Relaxed point defects in As2Te2Se (R-3m)

Each is one defect in a periodic cell, named by the atoms that it adds and removes. Nearby atoms may have rearranged, and its site needn't be the most stable one. Unless it was free, the lattice is the bulk crystal's, which may come from another functional.

One interstitial H atom (As20HSe10Te20, charge +1), relaxed in r2SCAN+rVV10:
51
Lattice="9.8851 -3.4243 0 -3.954 2.2829 -9.8478 0 13.6972 0" pbc="T T T"
Se -0.013 2.278 -9.798
Se 3.972 2.268 -9.814
Se -1.98 5.681 -9.837
Se 5.928 5.701 -9.814
Se 3.958 9.106 -9.836
Se 1.986 12.533 -9.847
As 1.994 1.109 -8.193
As 5.916 1.129 -8.216
As 3.987 4.464 -8.159
As 5.918 7.833 -8.23
As -1.954 7.936 -8.152
As -0.011 11.397 -8.19
As 3.998 11.415 -8.166
As -0.037 4.473 -8.15
As -1.928 14.822 -8.148
As 1.994 8.055 -8.036
Te 3.946 -0.01 -6.561
Te -1.985 10.244 -6.573
Te 5.918 10.212 -6.563
Te -0.001 13.673 -6.558
Te -1.998 3.402 -6.542
Te 1.977 3.377 -6.548
Te 5.934 3.389 -6.544
Te -0.011 6.809 -6.526
Te 3.96 6.806 -6.55
Te 1.97 10.302 -6.519
H 5.918 11.46 -4.688
Te 5.961 -1.149 -3.296
Te 0.021 2.254 -3.278
Te 3.954 2.328 -3.255
Te 7.908 2.32 -3.271
Te 1.966 5.72 -3.296
Te 5.936 5.72 -3.287
Te 0.024 9.138 -3.287
Te 3.967 9.102 -3.252
Te 7.93 9.085 -3.27
Te 1.99 12.537 -3.278
As 7.942 -2.371 -1.657
As 1.995 1.162 -1.651
As -0.03 4.532 -1.708
As 3.893 4.65 -1.681
As 7.927 4.65 -1.676
As 0.001 11.419 -1.665
As 1.983 8.014 -1.633
As 5.924 7.98 -1.614
As 3.913 11.365 -1.649
As 5.908 1.452 -1.539
Se 5.935 3.391 -0.045
Se 3.955 6.84 0.001
Se 2.009 10.249 -0.009
Se 9.865 10.26 -0.001

One interstitial H atom (As20HSe10Te20, charge -1), relaxed in r2SCAN+rVV10:
51
Lattice="9.8851 -3.4243 0 -3.954 2.2829 -9.8478 0 13.6972 0" pbc="T T T"
As 1.968 1.068 -8.323
As 3.94 4.632 -8.254
As -1.98 8.044 -8.278
As 5.924 8.018 -8.301
As 0.003 11.363 -8.285
As 3.94 11.359 -8.272
As -1.927 14.807 -8.258
As 0.105 4.506 -8.188
As 1.926 7.966 -8.236
As 5.944 1.182 -6.998
Te -1.953 10.319 -6.678
Te 0.004 13.657 -6.664
Te 2.047 3.424 -6.618
Te -0.033 6.841 -6.605
Te 3.903 6.9 -6.644
Te 1.928 10.217 -6.642
Te 5.915 10.273 -6.633
Te 3.618 -0.194 -6.499
Te -1.613 3.169 -6.447
Te 5.896 3.893 -6.426
H 5.974 1.172 -5.466
Te 5.936 5.717 -3.359
Te 3.954 9.129 -3.364
Te -0.011 9.152 -3.371
Te 5.949 -1.126 -3.321
Te 7.905 2.25 -3.341
Te 0.053 2.269 -3.3
Te 3.957 2.256 -3.31
Te 1.982 5.681 -3.341
Te 7.93 9.174 -3.322
Te 1.947 12.568 -3.312
As 7.905 4.622 -1.804
As 5.912 7.939 -1.787
As 1.916 8.003 -1.778
As 3.951 11.438 -1.752
As 7.907 -2.274 -1.675
As 1.988 1.197 -1.699
As -0.006 4.545 -1.682
As 3.791 4.488 -1.65
As 6.034 1.123 -1.617
As -0.016 11.561 -1.628
Se 7.929 0.015 -0.058
Se 1.966 3.428 -0.096
Se 7.887 6.843 -0.054
Se 0.021 6.872 -0.072
Se 3.918 6.86 -0.055
Se 1.965 10.264 -0.062
Se 5.944 10.306 -0.084
Se 3.971 -0.035 -0.034
Se 5.929 3.389 -0.03
Se 9.85 10.271 -0.04

One interstitial H atom (As20HSe10Te20, atomic moments summing to 0.7 μB), loosely relaxed in r2SCAN+rVV10:
51
Lattice="9.8851 -3.4243 0 -3.954 2.2829 -9.8478 0 13.6972 0" pbc="T T T"
As 1.948 1.072 -8.328
As 3.906 4.64 -8.29
As -1.949 8.037 -8.311
As 5.93 7.999 -8.277
As 3.959 11.339 -8.293
As 0.013 11.357 -8.295
As -1.941 14.776 -8.293
As 0.095 4.545 -8.202
As 1.951 7.982 -8.241
As 5.935 1.184 -6.878
Te -1.963 10.291 -6.668
Te -0.012 13.658 -6.657
Te 2.009 3.433 -6.626
Te -0.008 6.857 -6.623
Te 3.918 6.882 -6.64
Te 1.935 10.246 -6.629
Te 5.915 10.265 -6.639
Te 3.6 -0.181 -6.482
Te -1.622 3.196 -6.436
Te 5.922 3.865 -6.436
H 5.948 1.161 -5.334
Te 5.945 5.721 -3.367
Te 3.952 9.124 -3.38
Te 0.002 9.159 -3.377
Te 5.95 -1.131 -3.324
Te 0.039 2.28 -3.325
Te 3.95 2.268 -3.315
Te 7.915 2.252 -3.324
Te 1.985 5.683 -3.336
Te 7.928 9.169 -3.328
Te 1.942 12.562 -3.326
As 7.927 4.612 -1.836
As 1.921 8.001 -1.802
As 5.915 7.957 -1.804
As 7.908 -2.265 -1.703
As 1.996 1.187 -1.732
As 3.788 4.485 -1.663
As -0.008 4.554 -1.664
As 3.953 11.432 -1.749
As 6.035 1.097 -1.617
As -0.016 11.57 -1.617
Se 3.965 -0.04 -0.051
Se 7.919 0.009 -0.066
Se 1.967 3.426 -0.102
Se 0.019 6.861 -0.068
Se 5.927 10.302 -0.08
Se 5.938 3.392 -0.002
Se 3.925 6.856 -0.041
Se 7.89 6.866 -0.037
Se 1.968 10.287 -0.048
Se 9.856 10.263 -0.05

Sb in place of one Te atom (As20SbSe10Te19, charge -1), loosely relaxed in r2SCAN+rVV10:
50
Lattice="9.8851 -3.4243 0 -3.954 2.2829 -9.8478 0 13.6972 0" pbc="T T T"
Se 1.978 5.747 -9.806
Se 5.928 5.702 -9.843
Se 3.962 9.134 -9.842
Se -2.019 12.525 -9.774
Se 1.983 12.543 -9.817
Se -3.892 15.952 -9.803
As 1.961 1.109 -8.169
As 5.928 1.125 -8.203
As 0.023 4.523 -8.216
As 3.97 4.569 -8.196
As 2.012 7.894 -8.193
As -1.958 7.985 -8.159
As 6.017 8.026 -8.195
As 0.051 11.423 -8.156
As 3.938 11.393 -8.166
As -2.008 14.863 -8.244
Te 3.94 0.019 -6.571
Te -1.981 3.441 -6.576
Te 1.958 3.426 -6.581
Te 5.911 3.419 -6.568
Te -0.013 6.846 -6.563
Te 3.931 6.822 -6.552
Te 0.002 13.704 -6.551
Te -1.979 10.273 -6.549
Te 1.983 10.272 -6.549
Te 5.927 10.278 -6.545
Sb 5.94 -1.143 -3.391
Te 0.009 2.287 -3.29
Te 3.95 2.288 -3.302
Te 7.932 2.285 -3.292
Te 2.001 5.716 -3.261
Te 5.945 5.715 -3.258
Te 0.019 9.132 -3.262
Te 3.978 9.12 -3.269
Te 7.931 9.121 -3.281
Te 1.994 12.56 -3.295
As 7.834 -2.209 -1.789
As 5.931 1.088 -1.816
As 4.011 11.482 -1.801
As 1.956 1.154 -1.647
As -0.018 4.576 -1.618
As 3.956 4.593 -1.645
As 7.908 4.579 -1.649
As 1.991 7.995 -1.631
As 5.941 8.016 -1.615
As 0.004 11.425 -1.636
Se 3.943 0.002 0.001
Se 7.911 -0.001 -0.033
Se 1.965 3.428 -0.01
Se 3.954 6.854 -0.002

Sb in place of one Te atom (As20SbSe10Te19, charge +1), relaxed in r2SCAN+rVV10:
50
Lattice="9.8851 -3.4243 0 -3.954 2.2829 -9.8478 0 13.6972 0" pbc="T T T"
Se -1.975 5.755 -9.821
Se 1.957 5.775 -9.817
Se -0.01 9.114 -9.84
Se 3.989 9.177 -9.823
Se 1.933 12.525 -9.814
Se -3.868 15.912 -9.779
As -0.012 4.675 -8.263
As 5.95 1.151 -8.239
As 3.929 4.499 -8.186
As -1.95 7.949 -8.239
As 1.97 7.933 -8.23
As -2.037 14.903 -8.229
As 5.914 7.907 -8.082
As 3.971 11.337 -8.148
As 1.998 1.091 -7.968
As 0.037 11.389 -8.028
Te 5.919 3.426 -6.598
Te -2.019 3.512 -6.623
Te 0.005 6.865 -6.57
Te 3.954 6.851 -6.554
Te 5.963 10.304 -6.556
Te 3.978 0.017 -6.519
Te 1.941 3.475 -6.55
Te -1.979 10.265 -6.509
Te 1.998 10.262 -6.493
Te -0.004 13.699 -6.461
Sb 6.495 -1.072 -3.517
Te -0.502 2.422 -3.461
Te 3.996 2.265 -3.353
Te 7.941 2.423 -3.295
Te 1.956 5.663 -3.317
Te 5.931 5.734 -3.292
Te 0.003 9.146 -3.291
Te 3.987 9.108 -3.291
Te 2.031 12.496 -3.298
Te 7.896 9.135 -3.206
As 6.056 1.11 -1.855
As -0.129 4.594 -1.672
As 3.957 4.56 -1.683
As 7.88 4.674 -1.683
As 1.916 7.881 -1.688
As 2.223 0.969 -1.623
As 5.895 7.996 -1.608
As 3.797 11.178 -1.555
As -0.029 11.436 -1.646
As 7.74 -2.37 -1.505
Se 3.907 0.074 -0.14
Se 2.066 10.293 -0.056
Se 7.854 0.069 -0.018
Se 0.044 6.871 -0.026

Ge in place of one As atom (As37GeSe19Te38, charge -1), relaxed in r2SCAN+rVV10:
95
Lattice="-3.954 -9.1314 9.8478 -9.8851 -1.1414 -9.8478 5.931 -7.99 -9.8478" pbc="T T T"
Te -5.926 -12.552 -13.117
Te -3.951 -9.128 -13.122
Te -0.002 -9.123 -13.12
Te -5.93 -5.705 -13.121
As -3.95 -13.66 -11.481
As -5.924 -10.262 -11.499
As -1.978 -10.256 -11.498
As -7.884 -6.851 -11.48
As -0.02 -6.854 -11.479
As -3.952 -6.841 -11.504
Se -3.955 -11.435 -9.858
Se -5.948 -7.976 -9.856
Se -1.958 -7.977 -9.86
Se -5.927 -14.854 -9.84
Se -7.906 -11.415 -9.833
Se -0.001 -11.415 -9.831
Se 1.986 -7.98 -9.839
Se 5.929 -7.992 -9.843
Se -7.922 -4.563 -9.838
Se -3.949 -4.566 -9.834
As -7.91 -15.996 -8.174
As -3.954 -15.981 -8.179
Ge -3.958 -9.139 -8.197
As 3.958 -9.142 -8.173
As -9.875 -5.723 -8.178
As 1.966 -5.722 -8.183
As -7.911 -2.29 -8.175
As -5.944 -12.545 -8.133
As -1.962 -12.543 -8.127
As -7.896 -9.166 -8.132
As -0.012 -9.166 -8.129
As -5.908 -5.72 -8.136
As -2.007 -5.719 -8.136
Te -5.93 -17.125 -6.557
Te -7.917 -13.716 -6.551
Te -9.895 -10.281 -6.551
Te 3.944 -6.855 -6.558
Te -9.882 -3.432 -6.557
Te -5.94 -3.415 -6.554
Te -1.973 -3.418 -6.554
Te -3.957 -13.696 -6.54
Te 0.011 -13.714 -6.548
Te -5.964 -10.296 -6.518
Te -1.949 -10.293 -6.519
Te 1.992 -10.281 -6.548
Te -7.9 -6.857 -6.542
Te -0.005 -6.855 -6.545
Te -3.955 -6.818 -6.523
Te -5.924 -14.839 -3.273
Te -1.971 -14.836 -3.283
Te 1.98 -14.832 -3.282
Te -11.862 -11.416 -3.28
Te -7.911 -11.425 -3.275
Te -3.948 -11.413 -3.285
Te 0.015 -11.407 -3.274
Te -9.885 -7.99 -3.282
Te -5.932 -7.985 -3.282
Te -1.971 -7.985 -3.28
Te 1.982 -7.981 -3.272
Te -7.906 -4.555 -3.27
Te -3.955 -4.552 -3.272
Te 0.001 -4.559 -3.284
Te -1.979 -1.134 -3.277
As -0.012 -15.977 -1.662
As -1.981 -12.567 -1.663
As -9.886 -12.542 -1.666
As -5.93 -12.546 -1.663
As 1.975 -12.547 -1.664
As -11.86 -9.101 -1.662
As -7.919 -9.107 -1.661
As -3.953 -9.122 -1.663
As 0.005 -9.121 -1.663
As -5.929 -5.693 -1.66
As -1.955 -5.693 -1.661
As -3.949 -2.274 -1.661
As 0.018 -2.284 -1.661
Se -3.942 -13.69 0.004
Se -0.001 -13.698 0.01
Se -9.884 -10.269 0.009
Se -5.928 -10.276 0.007
Se -1.974 -10.268 0.006
Se -7.907 -6.859 0.004
Se -3.956 -6.85 0.006
Se -0.007 -6.844 0.007
Se -1.977 -3.427 0.01
As -7.911 -11.418 1.676
As -3.958 -11.424 1.676
As -0.006 -11.432 1.674
As -5.928 -7.997 1.675
As -1.976 -8.007 1.676
As -3.946 -4.58 1.675
Te -1.981 -12.562 3.296
Te -7.906 -9.131 3.295
Te -3.958 -9.134 3.298
Te -1.975 -5.712 3.296

Ge in place of one As atom (As37GeSe19Te38, atomic moments summing to 0.7 μB), relaxed in r2SCAN+rVV10:
95
Lattice="-3.954 -9.1314 9.8478 -9.8851 -1.1414 -9.8478 5.931 -7.99 -9.8478" pbc="T T T"
Se -3.957 -9.138 -19.681
Te -5.933 -12.553 -13.115
Te -3.952 -9.133 -13.132
Te 0.008 -9.136 -13.123
Te -5.931 -5.704 -13.122
As -3.955 -13.685 -11.504
As -5.92 -10.254 -11.492
As -1.982 -10.262 -11.501
As -3.952 -6.85 -11.503
As -7.901 -6.842 -11.503
As -0.005 -6.846 -11.504
Se -3.952 -11.397 -9.851
Se -5.915 -8.008 -9.856
Se -1.988 -8.004 -9.855
Se -5.931 -14.838 -9.829
Se -7.905 -11.419 -9.833
Se 0 -11.421 -9.83
Se 1.977 -7.999 -9.837
Se -7.906 -4.572 -9.833
Se -3.954 -4.572 -9.834
As -7.911 -16.001 -8.168
As -3.957 -15.991 -8.165
Ge -3.949 -9.15 -8.205
As 3.958 -9.148 -8.168
As -9.881 -5.728 -8.166
As 1.972 -5.722 -8.164
As -7.911 -2.296 -8.169
As -5.94 -12.57 -8.144
As -1.965 -12.567 -8.139
As -7.903 -9.166 -8.142
As 0.004 -9.166 -8.135
As -5.916 -5.718 -8.147
As -1.987 -5.717 -8.145
Te -7.91 -13.711 -6.55
Te -9.886 -10.288 -6.551
Te -3.952 -6.852 -6.552
Te -9.882 -3.437 -6.552
Te -5.935 -3.437 -6.552
Te -1.976 -3.428 -6.55
Te -5.931 -17.133 -6.549
Te -3.953 -13.706 -6.541
Te 0.004 -13.714 -6.549
Te -5.941 -10.295 -6.546
Te -1.966 -10.288 -6.542
Te 1.988 -10.289 -6.548
Te -7.905 -6.86 -6.547
Te -0.004 -6.86 -6.543
Te 3.949 -6.856 -6.548
Te -5.929 -14.838 -3.275
Te -1.971 -14.839 -3.279
Te 1.975 -14.836 -3.271
Te -11.863 -11.409 -3.27
Te -7.909 -11.416 -3.273
Te -3.951 -11.422 -3.279
Te 0.002 -11.414 -3.268
Te -9.887 -7.994 -3.27
Te -5.933 -7.993 -3.274
Te -1.972 -7.989 -3.273
Te 1.982 -7.989 -3.274
Te -7.909 -4.566 -3.275
Te -3.954 -4.573 -3.269
Te 0 -4.563 -3.275
Te -1.976 -1.146 -3.269
As -0.01 -15.979 -1.655
As -5.933 -12.554 -1.659
As -1.979 -12.559 -1.659
As -9.888 -12.548 -1.656
As 1.977 -12.548 -1.653
As -11.867 -9.118 -1.656
As -7.911 -9.123 -1.655
As -3.952 -9.13 -1.664
As 0.007 -9.126 -1.655
As -5.935 -5.702 -1.657
As -1.967 -5.706 -1.656
As -3.957 -2.281 -1.654
As 0.004 -2.282 -1.656
Se -3.954 -13.707 0.009
Se -0.003 -13.708 0.017
Se -9.886 -10.273 0.016
Se -5.93 -10.278 0.012
Se -1.973 -10.279 0.011
Se -7.911 -6.85 0.014
Se -3.954 -6.858 0.012
Se 0.005 -6.855 0.014
Se -1.974 -3.431 0.019
As -7.911 -11.428 1.674
As -3.956 -11.427 1.677
As -0.002 -11.433 1.673
As -5.936 -8.008 1.676
As -1.978 -8.006 1.677
As -3.949 -4.588 1.674
Te -1.978 -12.562 3.295
Te -7.909 -9.142 3.299
Te -3.958 -9.137 3.297
Te -1.977 -5.72 3.3

One Se vacancy (As24Se11Te24), relaxed in r2SCAN+D4:
59
Lattice="5.931 -10.2728 0 1.977 7.9899 9.9065 -7.908 9.1313 19.813" pbc="T T T"
Se 3.953 -6.847 0
Se 1.978 -3.425 0
Te 1.99 -3.427 6.63
Te 5.934 -3.423 6.623
Te 0.027 0.015 6.623
Te -1.973 3.437 6.63
Te 3.977 -0.011 6.67
Te 1.979 3.449 6.67
As 3.953 -4.566 8.244
As 1.978 -1.157 8.245
As 5.974 -1.153 8.219
As -0.013 2.292 8.245
As 1.988 5.75 8.219
As 3.993 2.306 8.265
Se -0.001 -2.28 9.906
Se 3.946 -2.28 9.923
Se -1.976 1.139 9.906
Se 1.974 1.14 9.942
Se -3.954 4.566 9.906
Se -0.002 4.557 9.923
As 1.995 -3.413 11.549
As -1.958 3.434 11.549
As 0.058 6.882 11.545
As 0.005 0.003 11.577
As 3.933 -0.007 11.559
As 1.961 3.41 11.559
Te -1.947 5.725 13.144
Te 5.941 -1.152 13.18
Te 1.977 -1.143 13.188
Te -0.001 2.283 13.188
Te 3.947 2.279 13.194
Te 1.973 5.721 13.18
Te -1.973 1.127 16.54
Te -3.947 4.57 16.525
Te 0.001 4.565 16.532
Te -5.941 8 16.54
Te -1.977 7.991 16.532
Te 1.947 1.124 16.575
As -0.005 6.846 18.142
As -0.058 -0.033 18.174
As -1.961 3.439 18.16
As 1.958 3.414 18.171
As -3.933 6.855 18.16
As -1.995 10.262 18.171
Se 0.002 2.291 19.796
Se -1.974 5.709 19.777
Se -3.946 9.129 19.796
As -1.988 1.098 21.501
As -3.993 4.543 21.454
As 0.013 4.556 21.474
As -5.974 8.001 21.501
As -1.978 8.006 21.474
As -3.953 11.415 21.476
Te -1.979 3.399 23.049
Te -3.977 6.859 23.049
Te 1.973 3.411 23.089
Te -0.027 6.833 23.096
Te -5.934 10.271 23.097
Te -1.99 10.276 23.089

One Te vacancy (As20Se10Te19, charge +2), relaxed in r2SCAN+rVV10:
49
Lattice="9.8851 -3.4243 0 -3.954 2.2829 -9.8478 0 13.6972 0" pbc="T T T"
Se -0.034 2.303 -9.752
Se -1.955 5.684 -9.833
Se 1.956 12.513 -9.809
Se 4.018 2.286 -9.722
As 2.018 1.12 -8.225
As 5.91 1.221 -8.165
As -1.943 8 -8.194
As 0.071 11.415 -8.228
As 3.953 11.408 -8.203
As 3.984 4.423 -8.129
As -0.041 4.487 -8.148
As 5.879 7.943 -8.082
As -1.844 14.898 -8.096
As 1.959 8.019 -8.038
Te 3.95 -0.047 -6.557
Te -1.997 10.273 -6.552
Te 1.956 10.299 -6.557
Te 5.918 10.255 -6.592
Te 0.008 13.682 -6.568
Te -1.977 3.411 -6.482
Te 1.996 3.381 -6.532
Te 5.954 3.429 -6.517
Te -0.014 6.858 -6.525
Te 3.928 6.857 -6.52
Te -0.007 9.091 -3.368
Te 0.077 2.275 -3.282
Te 4.002 2.297 -3.294
Te 7.912 2.266 -3.305
Te 1.964 5.677 -3.337
Te 5.923 5.726 -3.326
Te 3.969 9.146 -3.325
Te 7.906 9.129 -3.333
Te 2.005 12.553 -3.347
As -0.049 11.351 -1.792
As 2.059 1.176 -1.69
As 0 4.622 -1.659
As 3.906 4.663 -1.676
As 7.901 4.658 -1.721
As 1.918 7.937 -1.675
As 5.924 8.023 -1.695
As 8.152 -2.394 -1.627
As 5.917 1.427 -1.576
As 3.751 11.275 -1.642
Se 2.055 10.341 -0.154
Se 9.766 -3.37 -0.133
Se 5.948 3.329 -0.097
Se 7.945 6.839 -0.088
Se 0.065 6.873 -0.067
Se 3.929 6.824 -0.037

One Te vacancy (As20Se10Te19), relaxed in r2SCAN+rVV10:
49
Lattice="9.8851 -3.4243 0 -3.954 2.2829 -9.8478 0 13.6972 0" pbc="T T T"
Se -3.932 2.282 -9.823
Se 2.002 12.504 -9.776
Se 0.017 2.271 -9.708
Se 4.058 2.277 -9.747
As 4.027 4.308 -8.281
As -2.082 14.997 -8.297
As -1.93 7.977 -8.229
As 0.133 11.512 -8.247
As 3.987 11.472 -8.213
As 1.835 1.139 -8.148
As 5.895 1.12 -8.085
As -0.012 4.47 -8.057
As 5.932 7.942 -7.951
As 2.063 8.009 -7.963
Te -1.953 10.236 -6.555
Te 2.009 10.296 -6.561
Te 5.961 10.275 -6.575
Te 4.008 -0.061 -6.482
Te -1.998 3.39 -6.46
Te 2.002 3.386 -6.52
Te 5.951 3.402 -6.542
Te 0.028 6.848 -6.498
Te 3.976 6.83 -6.455
Te 0.011 13.647 -6.548
Te 1.969 5.676 -3.35
Te 0.011 2.228 -3.348
Te 3.96 2.287 -3.344
Te 7.929 2.302 -3.319
Te 5.943 5.751 -3.306
Te 3.981 9.144 -3.296
Te 0.011 9.164 -3.325
Te 7.914 9.156 -3.31
Te 1.997 12.523 -3.274
As 7.769 -2.17 -2.215
As 7.89 4.682 -1.761
As 1.974 1.18 -1.728
As 5.89 1.428 -1.666
As 1.976 7.942 -1.742
As -0.065 11.408 -1.665
As -0.017 4.633 -1.566
As 3.876 4.654 -1.648
As 5.951 8.007 -1.602
As 3.765 11.279 -1.606
Se 5.938 3.305 -0.15
Se 3.95 6.786 -0.077
Se 7.922 6.849 -0.066
Se 2.096 10.301 -0.112
Se 2.017 3.439 -0.034
Se 0.071 6.79 -0.041

One Te vacancy (As20Se10Te19, charge +2), relaxed in HSE06:
49
Lattice="9.8851 -3.4243 0 -3.954 2.2829 -9.8478 0 13.6972 0" pbc="T T T"
Se 1.933 12.496 -9.775
Se 0.023 2.287 -9.684
Se -1.932 5.561 -9.729
Se 3.987 2.269 -9.629
As -0.115 4.499 -8.302
As 0.248 11.55 -8.293
As 6.006 1.148 -8.216
As -1.688 14.953 -8.208
As 2.112 1.148 -8.15
As 3.959 4.262 -8.112
As 4.011 11.418 -8.106
As -1.983 7.987 -7.958
As 1.957 7.986 -7.916
As 5.852 7.947 -7.832
Te 1.962 10.315 -6.565
Te 5.918 10.252 -6.551
Te 0.028 13.668 -6.592
Te 3.983 -0.111 -6.539
Te 2.032 3.295 -6.497
Te 5.956 3.308 -6.512
Te -1.935 3.395 -6.543
Te -0.037 6.856 -6.486
Te 3.843 6.834 -6.42
Te -2.077 10.24 -6.423
Te 3.991 2.319 -3.376
Te -0.052 9.098 -3.371
Te 1.941 12.518 -3.386
Te 0.142 2.213 -3.337
Te 7.901 2.339 -3.338
Te 1.921 5.731 -3.332
Te 5.869 5.759 -3.311
Te 3.908 9.08 -3.344
Te 7.893 9.09 -3.321
As 2.071 1.155 -1.844
As 3.69 11.231 -1.765
As -0.05 11.326 -1.809
As 8.269 -2.441 -1.74
As 5.913 1.547 -1.717
As 3.916 4.817 -1.655
As -0.069 4.917 -1.653
As 1.928 7.971 -1.684
As 5.9 7.989 -1.667
As 7.889 4.795 -1.639
Se 7.915 6.83 -0.169
Se 0.012 6.891 -0.158
Se 2.053 10.339 -0.238
Se 9.8 10.302 -0.17
Se 5.915 3.338 -0.118
Se 3.883 6.826 -0.147

One Te vacancy (As20Se10Te19), relaxed in HSE06:
49
Lattice="9.8851 -3.4243 0 -3.954 2.2829 -9.8478 0 13.6972 0" pbc="T T T"
Se 5.954 -1.146 -9.773
Se 0.037 2.29 -9.669
Se 4.025 2.294 -9.706
Se 2.033 12.539 -9.718
As 0.235 11.554 -8.274
As -2.126 14.977 -8.291
As 1.804 1.16 -8.167
As 3.999 4.232 -8.244
As -1.932 7.988 -8.188
As 3.997 11.55 -8.219
As 5.874 1.078 -8.07
As -0.007 4.407 -8.132
As 5.937 7.945 -7.831
As 2.046 7.994 -7.803
Te 5.956 3.372 -6.564
Te 5.967 10.289 -6.553
Te 0.04 13.633 -6.569
Te 4.029 -0.055 -6.477
Te -1.988 3.395 -6.514
Te 1.963 3.383 -6.537
Te 0.008 6.861 -6.484
Te -1.965 10.199 -6.547
Te 2.019 10.331 -6.539
Te 3.986 6.871 -6.344
Te 0.041 2.194 -3.419
Te 3.965 2.321 -3.356
Te 7.945 2.354 -3.31
Te 1.955 5.686 -3.295
Te 5.943 5.767 -3.302
Te 3.927 9.116 -3.313
Te 7.907 9.131 -3.297
Te 0.018 9.162 -3.307
Te 2.003 12.514 -3.332
As 7.84 -2.179 -2.258
As 2.008 1.139 -1.894
As 7.893 4.687 -1.821
As 5.911 1.481 -1.693
As 1.998 7.933 -1.697
As 5.98 7.945 -1.652
As 3.681 11.239 -1.692
As 3.816 4.645 -1.551
As -0.16 11.34 -1.634
As 0.028 4.725 -1.541
Se 5.932 3.311 -0.175
Se 7.921 6.894 -0.168
Se 2.025 3.464 -0.092
Se 0.083 6.773 -0.072
Se 3.928 6.77 -0.097
Se 2.114 10.292 -0.138

One As vacancy (As23Se12Te24), relaxed in r2SCAN+D4:
59
Lattice="5.931 -10.2728 0 1.977 7.9899 9.9065 -7.908 9.1313 19.813" pbc="T T T"
Te 1.991 -3.424 6.618
Te 5.938 -3.42 6.577
Te -0.006 -0.003 6.632
Te 3.945 0.014 6.579
Te -1.97 3.436 6.618
Te 1.984 3.409 6.579
As 5.936 -1.106 8.084
As 2.01 5.694 8.084
As 3.928 -4.581 8.297
As 1.869 -1.2 8.32
As -0.105 2.219 8.32
As 3.74 2.159 8.315
Se 2.004 -5.691 9.839
Se 0.052 -2.276 9.816
Se -1.945 1.183 9.816
Se 3.966 -2.305 9.928
Se 1.977 1.141 9.852
Se -0.014 4.587 9.928
Se 1.948 7.973 9.955
As 0.009 6.854 11.465
As 2.014 -3.354 11.706
As 3.917 -0.04 11.707
As -1.898 3.421 11.706
As 1.924 3.412 11.707
Te 1.992 -1.132 13.211
Te 5.956 -1.131 13.186
Te 0.015 2.291 13.211
Te 3.935 2.272 13.219
Te -1.986 5.702 13.222
Te 1.999 5.723 13.186
Te 0.033 -2.267 16.482
Te -1.947 1.162 16.482
Te 2.002 1.156 16.49
Te -3.935 4.576 16.493
Te 0.025 4.574 16.494
Te -1.957 8.008 16.494
As 0.138 0.08 18.135
As -2.035 3.489 18.067
As -3.927 6.766 18.067
As -0.012 6.841 18.075
As 2.034 3.517 18.18
As -1.869 10.276 18.18
Se 0.084 2.227 19.832
Se -3.93 2.31 19.805
Se -5.895 5.714 19.805
Se -2.02 5.682 19.782
Se -3.961 9.232 19.832
As -3.977 4.553 21.341
As -2.002 1.115 21.45
As -5.967 7.981 21.45
As -4.042 11.363 21.354
As -0.028 4.618 21.784
As -1.945 7.939 21.784
Te -2.01 3.391 23.125
Te -3.999 6.837 23.125
Te -5.928 10.275 23.065
Te 1.989 3.483 23.175
Te 0.015 6.857 23.219
Te -1.92 10.254 23.175

One Te vacancy (As24Se12Te23), relaxed in r2SCAN+D4:
59
Lattice="5.931 -10.2728 0 1.977 7.9899 9.9065 -7.908 9.1313 19.813" pbc="T T T"
Te 3.915 -6.839 6.575
Te 1.965 -3.463 6.575
Te 5.942 -3.418 6.551
Te 3.962 -0.001 6.568
Te 1.98 3.432 6.568
As 3.948 -4.569 8.115
As 2.22 -1.284 8.211
As 6.033 -1.149 8.221
As 3.967 2.291 8.172
As -0.002 2.564 8.211
As 2.022 5.8 8.221
Se 3.831 -2.248 9.716
Se -0.031 4.442 9.716
Se 5.893 1.097 9.898
Se 3.896 4.555 9.898
Se 2.009 1.16 10.051
As 3.924 0.142 11.536
As 2.085 3.327 11.536
As 1.806 -3.37 11.609
As 0.008 0.005 11.647
As -2.016 3.249 11.609
As -0.06 6.814 12.004
Te 1.933 -1.157 13.21
Te -0.035 2.252 13.21
Te 3.949 2.28 13.174
Te 2 5.712 13.299
Te 0.016 9.149 13.299
Te -2.025 5.679 13.362
Te 0.027 -2.271 16.495
Te 1.97 1.137 16.526
Te -1.953 1.159 16.495
Te -3.964 4.56 16.51
Te 0.013 4.607 16.469
Te -1.935 7.98 16.469
As 0.166 6.945 17.611
As -1.935 3.427 18.073
As -3.931 6.884 18.073
As -0.007 -0.004 18.179
As 1.986 3.355 18.203
As -2.033 10.315 18.203
Se 3.909 2.257 19.736
Se -0.002 2.266 19.771
Se -1.958 5.718 19.821
Se -3.97 9.138 19.771
Se 1.964 5.635 19.948
Se -0.069 9.156 19.948
As -3.778 4.667 21.323
As 0.051 4.615 21.416
As -1.909 8.009 21.416
As -3.998 11.389 21.482
As -2.038 1.162 21.558
As -5.944 7.927 21.558
Te -2.03 3.407 23.076
Te 1.926 3.397 23.109
Te -3.995 6.811 23.076
Te -0.061 6.813 23.099
Te -2.026 10.242 23.109
Te -5.951 10.261 23.101
Se -0.057 6.816 29.585
